Relaxed surfaces of Zr2Nb2C3 (R-3m)

Miller indices refer to the conventional cell with roughly a = 3.2 Å, c = 30.9 Å. A slab's termination, or an adsorbate's site, needn't be the most stable one. Unless it was free, the lattice is the bulk crystal's, which may come from another functional.

A (0001) slab (3 C, 2 Nb and 2 Zr atoms), relaxed in r2SCAN:
7
Lattice="3.2477 0 0 -1.6238 2.8126 0 0 0 22.9068" pbc="T T F"
Nb 0 0 7.58
C 0 1.875 8.577
Zr 1.624 0.938 10.137
C 0 0 11.453
Zr 0 1.875 12.77
C 1.624 0.938 14.33
Nb 0 0 15.327

A (0001) slab with F added as an adsorbate (12 C, 1 F, 8 Nb and 8 Zr atoms), relaxed in r2SCAN with the first 16 atoms held:
29
Lattice="6.4953 0 0 -3.2477 5.6251 0 0 0 22.9068" pbc="T T F"
Nb 0 0 6.33
Nb 3.248 0 6.33
Nb -1.624 2.813 6.33
Nb 1.624 2.813 6.33
C 0 1.875 7.327
C 3.248 1.875 7.327
C -1.624 4.688 7.327
C 1.624 4.688 7.327
Zr 1.624 0.938 8.887
Zr 4.872 0.938 8.887
Zr 0 3.75 8.887
Zr 3.248 3.75 8.887
C 0 0 10.203
C 3.248 0 10.203
C -1.624 2.813 10.203
C 1.624 2.813 10.203
Zr 0 1.872 11.533
Zr 3.248 1.875 11.529
Zr -1.626 4.689 11.533
Zr 1.626 4.689 11.533
C 0 3.75 12.935
C 1.618 0.934 13.103
C 4.877 0.934 13.103
C 3.248 3.757 13.103
Nb 0 0 14.097
Nb -1.593 2.83 14.101
Nb 1.593 2.83 14.101
Nb 0 5.589 14.101
F 0 3.75 15.487

A (0001) slab with F added as an adsorbate (12 C, 1 F, 8 Nb and 8 Zr atoms), relaxed in r2SCAN with the first 16 atoms held:
29
Lattice="6.4953 0 0 -3.2477 5.6251 0 0 0 22.9068" pbc="T T F"
Nb 0 0 6.33
Nb 3.248 0 6.33
Nb -1.624 2.813 6.33
Nb 1.624 2.813 6.33
C 0 1.875 7.327
C 3.248 1.875 7.327
C -1.624 4.688 7.327
C 1.624 4.688 7.327
Zr 1.624 0.938 8.887
Zr 4.872 0.938 8.887
Zr 0 3.75 8.887
Zr 3.248 3.75 8.887
C 0 0 10.203
C 3.248 0 10.203
C -1.624 2.813 10.203
C 1.624 2.813 10.203
Zr -0.008 1.87 11.536
Zr 3.257 1.87 11.536
Zr -1.623 4.688 11.528
Zr 1.624 4.698 11.536
C 4.873 0.938 12.992
C 1.625 0.944 13.078
C 0.006 3.747 13.078
C 3.245 3.748 13.077
Nb 3.267 0.011 14.093
Nb 6.477 0.01 14.093
Nb 1.626 2.814 14.087
Nb 4.871 2.791 14.093
F -1.618 4.691 15.443
